Relaxed structures: R-3m PdCoO2(0001) on Fm-3m LaMg3(111)

13 cells of PdCoO2(0001) on 4 of LaMg3(111), with [7-5-20] along [10-1]; the film is strained by +4.0% and +4.0% in the plane and −1.4% along its normal. The learned potential PET-MAD placed the film on the substrate, for up to three pairs of terminations. DFT then relaxed up to 6 Å on each side of the interface, with the rest of the substrate held and the rest of the film rigid, and the same atoms of each slab alone.

The interface (26 Co, 12 La, 36 Mg, 52 O and 26 Pd atoms), relaxed in r2SCAN+rVV10:
152
Lattice="10.5636 0 0 -5.2818 9.1483 0 0 0 35.84" pbc="T T F"
Mg 0.001 3.056 6.753
Mg 5.283 3.056 6.753
Mg -2.64 7.63 6.753
Mg 2.642 7.63 6.753
Mg 0.002 0.007 7.318
Mg 5.283 0.007 7.318
Mg -2.639 4.581 7.318
Mg 2.642 4.581 7.318
La 2.642 1.533 8.488
La 7.924 1.533 8.488
La 0.001 6.107 8.488
La 5.283 6.107 8.488
Mg 0.003 3.056 9.71
Mg 5.285 3.056 9.71
Mg -2.638 7.63 9.71
Mg 2.644 7.63 9.71
Mg 0.001 0.001 10.684
Mg 5.283 0.001 10.684
Mg -2.64 4.575 10.684
Mg 2.642 4.575 10.684
Mg 2.641 1.525 11.772
Mg 7.923 1.525 11.772
Mg 0 6.099 11.772
Mg 5.282 6.099 11.772
La 0 3.049 12.85
La 5.282 3.049 12.85
La -2.641 7.624 12.85
La 2.641 7.624 12.85
Mg -2.637 4.581 14.11
Mg 2.649 4.567 14.063
Mg -5.263 9.147 14.101
Mg -0.001 9.136 14.096
Mg 2.715 1.54 14.999
Mg 7.925 1.524 15.002
Mg -0.013 6.029 15.009
Mg 5.234 6.146 15.005
Mg 0.116 2.62 15.938
Mg 5.597 3.35 15.932
Mg 2.207 7.766 15.94
Mg -2.644 7.617 16.07
La 2.654 4.574 17.506
La 4.902 0.651 17.596
La -1.879 4.542 17.605
La 4.896 8.496 17.599
Mg 7.92 1.507 18.091
Mg 1.799 1.648 18.226
Mg 5.604 5.309 18.226
Mg 0.531 6.76 18.227
O 4.284 4.172 19.349
O 0.633 0.582 19.417
O 3.438 1.272 19.387
O 6.326 1.901 19.402
O -1.511 2.715 19.405
O 1.481 3.353 19.352
O 7.104 4.825 19.417
O -0.611 5.53 19.389
O 2.171 6.189 19.35
O 5.101 6.911 19.387
O 0.193 8.306 19.416
O 3.113 9.094 19.407
O -2.638 7.621 19.512
Co 0.189 2.238 20.414
Co 3.07 2.937 20.417
Co 5.892 3.611 20.413
Co 1.017 5.02 20.418
Co 3.847 5.756 20.418
Co 1.852 7.864 20.413
Co 2.249 0.079 20.457
Co 5.095 0.803 20.477
Co 7.926 1.522 20.515
Co -1.844 4.333 20.48
Co 6.732 6.476 20.458
Co -1.049 7.16 20.457
Co 4.682 8.579 20.479
O 1.832 1.782 21.323
O 4.69 2.458 21.326
O -0.208 3.855 21.327
O 2.644 4.571 21.311
O 5.466 5.263 21.323
O 0.634 6.67 21.323
O 3.45 7.399 21.326
O 6.719 0.316 21.359
O 9.573 1.08 21.359
O 7.485 3.169 21.359
O -2.234 5.984 21.362
O -4.258 8.09 21.362
O -1.422 8.79 21.362
Pd 6.706 0.323 23.348
Pd 9.566 1.064 23.348
Pd 1.832 1.773 23.331
Pd 4.681 2.458 23.334
Pd 7.495 3.169 23.348
Pd -0.206 3.857 23.335
Pd 2.64 4.569 23.327
Pd 5.466 5.265 23.331
Pd -2.236 5.983 23.349
Pd 0.625 6.668 23.331
Pd 3.448 7.391 23.335
Pd -4.26 8.086 23.349
Pd -1.427 8.785 23.349
O 6.7 0.342 25.323
O 9.544 1.046 25.323
O 1.825 1.75 25.323
O 4.669 2.453 25.323
O 7.513 3.157 25.323
O -0.206 3.861 25.323
O 2.638 4.565 25.323
O 5.481 5.268 25.323
O -2.238 5.972 25.323
O 0.606 6.676 25.323
O 3.45 7.379 25.323
O -4.269 8.083 25.323
O -1.425 8.787 25.323
Co 0.606 0.577 26.236
Co 3.45 1.281 26.236
Co 6.294 1.985 26.236
Co -1.426 2.689 26.236
Co 1.418 3.392 26.236
Co 4.262 4.096 26.236
Co 7.106 4.8 26.236
Co -0.613 5.504 26.236
Co 2.231 6.207 26.236
Co 5.075 6.911 26.236
Co -2.645 7.615 26.236
Co 0.2 8.318 26.236
Co 3.043 9.022 26.236
O 2.232 0.11 27.135
O 5.076 0.813 27.135
O 7.92 1.517 27.135
O 0.2 2.221 27.135
O 3.044 2.925 27.135
O 5.888 3.628 27.135
O -1.831 4.332 27.135
O 1.013 5.036 27.135
O 3.857 5.739 27.135
O 6.701 6.443 27.135
O -1.018 7.147 27.135
O 1.826 7.851 27.135
O 4.67 8.554 27.135
Pd 2.243 0.119 29.169
Pd 5.087 0.823 29.169
Pd 7.931 1.527 29.169
Pd 0.212 2.23 29.169
Pd 3.056 2.934 29.169
Pd 5.9 3.638 29.169
Pd -1.82 4.341 29.169
Pd 1.024 5.045 29.169
Pd 3.868 5.749 29.169
Pd 6.712 6.453 29.169
Pd -1.007 7.156 29.169
Pd 1.837 7.86 29.169
Pd 4.681 8.564 29.169

The strained slab of R-3m PdCoO2(0001) alone (26 Co, 52 O and 26 Pd atoms), relaxed in r2SCAN+rVV10:
104
Lattice="10.5636 0 0 -5.2818 9.1483 0 0 0 23.04" pbc="T T F"
O 0.613 0.581 6.728
O 3.457 1.285 6.728
O 6.301 1.989 6.728
O -1.418 2.693 6.728
O 1.426 3.396 6.728
O 4.27 4.1 6.728
O 7.114 4.804 6.728
O -0.606 5.507 6.728
O 2.238 6.211 6.728
O 5.082 6.915 6.728
O -2.637 7.619 6.728
O 0.207 8.322 6.728
O 3.051 9.026 6.728
Co 2.239 0.112 7.569
Co 5.083 0.816 7.569
Co 7.927 1.52 7.569
Co 0.207 2.224 7.569
Co 3.052 2.927 7.569
Co 5.896 3.631 7.569
Co -1.824 4.335 7.569
Co 1.02 5.038 7.569
Co 3.864 5.742 7.569
Co 6.708 6.446 7.569
Co -1.011 7.149 7.569
Co 1.833 7.853 7.569
Co 4.677 8.557 7.569
O 6.708 0.347 8.501
O 9.552 1.05 8.501
O 1.833 1.754 8.501
O 4.677 2.458 8.501
O 7.521 3.162 8.501
O -0.199 3.865 8.501
O 2.645 4.569 8.501
O 5.489 5.273 8.501
O -2.23 5.976 8.501
O 0.614 6.68 8.501
O 3.458 7.384 8.501
O -4.262 8.088 8.501
O -1.418 8.791 8.501
Pd 6.708 0.344 10.473
Pd 9.552 1.048 10.473
Pd 1.832 1.752 10.473
Pd 4.676 2.455 10.473
Pd 7.52 3.159 10.473
Pd -0.199 3.863 10.473
Pd 2.645 4.567 10.473
Pd 5.489 5.27 10.473
Pd -2.231 5.974 10.473
Pd 0.613 6.678 10.473
Pd 3.457 7.381 10.473
Pd -4.262 8.085 10.473
Pd -1.418 8.789 10.473
O 6.707 0.343 12.467
O 9.551 1.046 12.467
O 1.832 1.75 12.467
O 4.676 2.454 12.467
O 7.52 3.157 12.467
O -0.2 3.861 12.467
O 2.644 4.565 12.467
O 5.488 5.269 12.467
O -2.231 5.972 12.467
O 0.613 6.676 12.467
O 3.457 7.38 12.467
O -4.263 8.083 12.467
O -1.419 8.787 12.467
Co 0.613 0.578 13.379
Co 3.457 1.282 13.379
Co 6.301 1.985 13.379
Co -1.419 2.689 13.379
Co 1.425 3.393 13.379
Co 4.269 4.096 13.379
Co 7.113 4.8 13.379
Co -0.606 5.504 13.379
Co 2.238 6.207 13.379
Co 5.082 6.911 13.379
Co -2.638 7.615 13.379
Co 0.206 8.319 13.379
Co 3.05 9.022 13.379
O 2.239 0.11 14.278
O 5.083 0.814 14.278
O 7.927 1.517 14.278
O 0.207 2.221 14.278
O 3.051 2.925 14.278
O 5.895 3.628 14.278
O -1.824 4.332 14.278
O 1.02 5.036 14.278
O 3.864 5.74 14.278
O 6.708 6.443 14.278
O -1.012 7.147 14.278
O 1.832 7.851 14.278
O 4.676 8.555 14.278
Pd 2.25 0.119 16.313
Pd 5.094 0.823 16.313
Pd 7.938 1.527 16.313
Pd 0.219 2.231 16.313
Pd 3.062 2.934 16.313
Pd 5.907 3.638 16.313
Pd -1.813 4.342 16.313
Pd 1.031 5.045 16.313
Pd 3.875 5.749 16.313
Pd 6.719 6.453 16.313
Pd -1 7.157 16.313
Pd 1.844 7.86 16.313
Pd 4.688 8.564 16.313

The interface (26 Co, 12 La, 36 Mg, 52 O and 26 Pd atoms), relaxed in r2SCAN+rVV10:
152
Lattice="10.5636 0 0 -5.2818 9.1483 0 0 0 38.4" pbc="T T F"
Mg 2.645 1.53 7.543
Mg 7.927 1.53 7.543
Mg 0.004 6.104 7.543
Mg 5.286 6.104 7.543
Mg 0.006 3.052 8.791
Mg 5.287 3.052 8.791
Mg -2.635 7.626 8.791
Mg 2.646 7.626 8.791
Mg 0.005 0.003 9.07
Mg 5.287 0.003 9.07
Mg -2.636 4.577 9.07
Mg 2.646 4.577 9.07
La 2.643 1.532 10.626
La 7.925 1.532 10.626
La 0.002 6.107 10.626
La 5.284 6.107 10.626
Mg 0.005 3.055 11.825
Mg 5.287 3.055 11.825
Mg -2.636 7.629 11.825
Mg 2.646 7.629 11.825
Mg 0 0 12.807
Mg 5.282 0 12.807
Mg -2.641 4.574 12.807
Mg 2.641 4.574 12.807
Mg 2.641 1.525 13.885
Mg 7.923 1.525 13.885
Mg 0 6.099 13.885
Mg 5.282 6.099 13.885
La 5.269 3.022 14.925
La -0.003 3.079 14.937
La 2.684 7.604 14.941
La -2.639 7.626 15.236
Mg -0.03 0.065 16.145
Mg 7.88 4.518 16.134
Mg 2.647 4.568 16.145
Mg 0.083 9.141 16.152
Mg 2.854 1.501 17
Mg -0.093 5.933 17
Mg 5.218 6.265 17.008
Mg 7.938 1.515 17.07
Mg 5.576 3.545 17.946
Mg 0.328 2.537 17.967
Mg 2.071 7.6 17.969
Mg -2.618 7.619 18.996
La 2.657 4.572 19.593
La 5.218 0.772 19.685
La -1.934 4.251 19.681
La 4.668 8.707 19.683
O -2.63 7.627 21.083
O 0.629 0.624 21.238
O 3.492 1.305 21.2
O 7.088 4.8 21.235
O -0.605 5.484 21.199
O 5.067 6.942 21.202
O 0.241 8.305 21.234
O 6.321 2.003 21.262
O -1.412 2.685 21.26
O 1.448 3.432 21.257
O 4.245 4.108 21.258
O 2.259 6.189 21.254
O 3.045 9.041 21.257
Co 6.722 0.343 22.238
Co 9.563 1.07 22.238
Co 1.854 1.766 22.184
Co 4.678 2.472 22.22
Co 7.514 3.167 22.239
Co -0.185 3.875 22.219
Co 5.485 5.293 22.183
Co -2.231 5.995 22.165
Co 0.615 6.672 22.182
Co 3.46 7.383 22.218
Co -4.243 8.096 22.167
Co -1.418 8.788 22.165
Co 2.651 4.577 22.298
O 2.258 0.107 23.075
O 5.08 0.811 23.111
O 7.934 1.527 23.136
O 0.238 2.235 23.118
O 3.06 2.909 23.129
O 5.887 3.658 23.117
O -1.825 4.358 23.111
O 1.002 5.057 23.129
O 3.892 5.765 23.128
O 6.72 6.471 23.074
O -1.023 7.153 23.073
O 1.829 7.837 23.116
O 4.699 8.563 23.111
Pd 2.257 0.116 25.092
Pd 5.089 0.82 25.106
Pd 7.937 1.531 25.117
Pd 0.23 2.235 25.109
Pd 3.064 2.92 25.115
Pd 5.9 3.653 25.109
Pd -1.82 4.354 25.106
Pd 1.012 5.056 25.115
Pd 3.889 5.764 25.114
Pd 6.722 6.468 25.091
Pd -1.013 7.159 25.091
Pd 1.835 7.853 25.108
Pd 4.695 8.569 25.106
O 2.251 0.127 27.088
O 5.095 0.831 27.088
O 7.939 1.535 27.088
O 0.22 2.238 27.088
O 3.064 2.942 27.088
O 5.908 3.646 27.088
O -1.811 4.35 27.088
O 1.032 5.053 27.088
O 3.877 5.757 27.088
O 6.721 6.461 27.088
O -0.999 7.164 27.088
O 1.845 7.868 27.088
O 4.689 8.572 27.088
Co 0.625 0.597 28.001
Co 3.469 1.3 28.001
Co 6.314 2.004 28.001
Co -1.406 2.708 28.001
Co 1.438 3.411 28.001
Co 4.282 4.115 28.001
Co 7.126 4.819 28.001
Co -0.593 5.522 28.001
Co 2.251 6.226 28.001
Co 5.095 6.93 28.001
Co -2.625 7.634 28.001
Co 0.219 8.337 28.001
Co 3.063 9.041 28.001
O 6.719 0.363 28.9
O 9.563 1.067 28.9
O 1.844 1.771 28.9
O 4.688 2.474 28.9
O 7.532 3.178 28.9
O -0.188 3.882 28.9
O 2.656 4.586 28.9
O 5.5 5.289 28.9
O -2.219 5.993 28.9
O 0.625 6.697 28.9
O 3.469 7.401 28.9
O -4.251 8.104 28.9
O -1.407 8.808 28.9
Pd 6.717 0.378 30.934
Pd 9.561 1.082 30.934
Pd 1.841 1.785 30.934
Pd 4.685 2.489 30.934
Pd 7.529 3.193 30.934
Pd -0.19 3.897 30.934
Pd 2.654 4.6 30.934
Pd 5.498 5.304 30.934
Pd -2.222 6.008 30.934
Pd 0.622 6.711 30.934
Pd 3.466 7.415 30.934
Pd -4.253 8.119 30.934
Pd -1.409 8.823 30.934

The interface (26 Co, 12 La, 36 Mg, 52 O and 26 Pd atoms), relaxed in r2SCAN+rVV10:
152
Lattice="10.5636 0 0 -5.2818 9.1483 0 0 0 35.84" pbc="T T F"
La 0.001 0.008 6.62
La 5.283 0.008 6.62
La -2.64 4.582 6.62
La 2.642 4.582 6.62
Mg 2.645 1.53 7.79
Mg 7.927 1.53 7.79
Mg 0.004 6.105 7.79
Mg 5.286 6.105 7.79
Mg -0.001 3.053 8.727
Mg 5.28 3.053 8.727
Mg -2.642 7.627 8.727
Mg 2.64 7.627 8.727
Mg 0.001 0.002 9.817
Mg 5.282 0.002 9.817
Mg -2.64 4.577 9.817
Mg 2.642 4.577 9.817
La 2.64 1.527 10.941
La 7.922 1.527 10.941
La -0.001 6.101 10.941
La 5.281 6.101 10.941
Mg 0 3.049 11.979
Mg 5.282 3.049 11.979
Mg -2.641 7.624 11.979
Mg 2.641 7.624 11.979
Mg 0 0 13.057
Mg 5.282 0 13.057
Mg -2.641 4.574 13.057
Mg 2.641 4.574 13.057
Mg 7.889 1.454 14.192
Mg 2.606 1.587 14.195
Mg -0.01 6.098 14.151
Mg 5.361 6.111 14.198
La 5.286 3.063 15.034
La -0.101 3.067 15.139
La 2.663 7.528 15.144
La -2.59 7.701 15.136
Mg 5.423 0.051 16.345
Mg 2.621 4.398 16.368
Mg 7.823 4.678 16.352
Mg -5.27 9.134 16.68
Mg -0.017 6.098 17.53
Mg 2.936 0.74 18.201
Mg 8.42 2.212 18.2
Mg 5.25 3.064 18.234
Mg 4.411 6.222 18.209
Mg -3.172 6.998 18.341
Mg 2.32 8.388 18.346
Mg 0.777 2.931 18.35
O 8.819 0.519 19.464
O 1.279 1.239 19.466
O 4.045 1.888 19.527
O 6.873 2.59 19.527
O -0.857 3.235 19.512
O 4.856 4.689 19.53
O 2.877 6.818 19.512
O 5.677 7.409 19.466
O -2.091 8.261 19.511
O 1.978 3.966 19.588
O -2.878 5.442 19.586
O -0.021 6.106 19.551
O 0.828 8.908 19.588
Co 4.472 0.233 20.541
Co -0.444 1.637 20.538
Co 8.095 3.786 20.54
Co 0.373 4.475 20.55
Co 3.207 5.147 20.542
Co -1.634 6.575 20.548
Co 4.056 7.975 20.538
Co -3.682 8.702 20.538
Co 7.269 0.945 20.57
Co 2.425 2.369 20.571
Co 5.258 3.055 20.642
Co 6.081 5.853 20.572
Co 1.19 7.265 20.551
O 10.541 0.005 21.429
O 2.83 0.702 21.444
O 8.51 2.13 21.444
O 0.771 2.805 21.45
O -1.249 4.945 21.447
O 1.594 5.624 21.447
O 4.434 6.335 21.445
O -0.416 7.746 21.447
O 5.655 1.404 21.48
O 3.629 3.537 21.48
O 6.491 4.225 21.48
O -3.276 7.067 21.45
O 2.439 8.444 21.45
Pd 10.545 0.007 23.442
Pd 2.825 0.703 23.447
Pd 8.52 2.125 23.447
Pd 0.782 2.812 23.449
Pd -1.243 4.944 23.448
Pd 1.6 5.627 23.448
Pd 4.44 6.346 23.447
Pd -3.272 7.059 23.449
Pd -0.413 7.751 23.448
Pd 2.435 8.45 23.449
Pd 5.661 1.406 23.464
Pd 3.633 3.537 23.464
Pd 6.494 4.229 23.463
O 10.548 0.011 25.433
O 2.829 0.715 25.433
O 5.673 1.419 25.433
O 8.517 2.123 25.433
O 0.797 2.826 25.433
O 3.641 3.53 25.433
O 6.485 4.234 25.433
O -1.234 4.937 25.433
O 1.61 5.641 25.433
O 4.454 6.345 25.433
O -3.266 7.048 25.433
O -0.422 7.752 25.433
O 2.422 8.456 25.433
Co 8.922 0.481 26.345
Co 1.203 1.184 26.345
Co 4.047 1.888 26.345
Co 6.891 2.592 26.345
Co -0.829 3.296 26.345
Co 2.015 3.999 26.345
Co 4.859 4.703 26.345
Co -2.86 5.407 26.345
Co -0.016 6.11 26.345
Co 2.828 6.814 26.345
Co 5.672 7.518 26.345
Co -2.048 8.222 26.345
Co 0.796 8.925 26.345
O 4.452 0.247 27.244
O 7.296 0.951 27.244
O -0.423 1.655 27.244
O 2.421 2.359 27.244
O 5.265 3.062 27.244
O 8.109 3.766 27.244
O 0.389 4.47 27.244
O 3.233 5.173 27.244
O 6.078 5.877 27.244
O -1.642 6.581 27.244
O 1.202 7.285 27.244
O 4.046 7.988 27.244
O -3.673 8.692 27.244
Pd 4.45 0.262 29.279
Pd 7.294 0.966 29.279
Pd -0.426 1.669 29.279
Pd 2.418 2.373 29.279
Pd 5.262 3.077 29.279
Pd 8.106 3.781 29.279
Pd 0.387 4.484 29.279
Pd 3.231 5.188 29.279
Pd 6.075 5.892 29.279
Pd -1.645 6.596 29.279
Pd 1.199 7.299 29.279
Pd 4.043 8.003 29.279
Pd -3.676 8.707 29.279
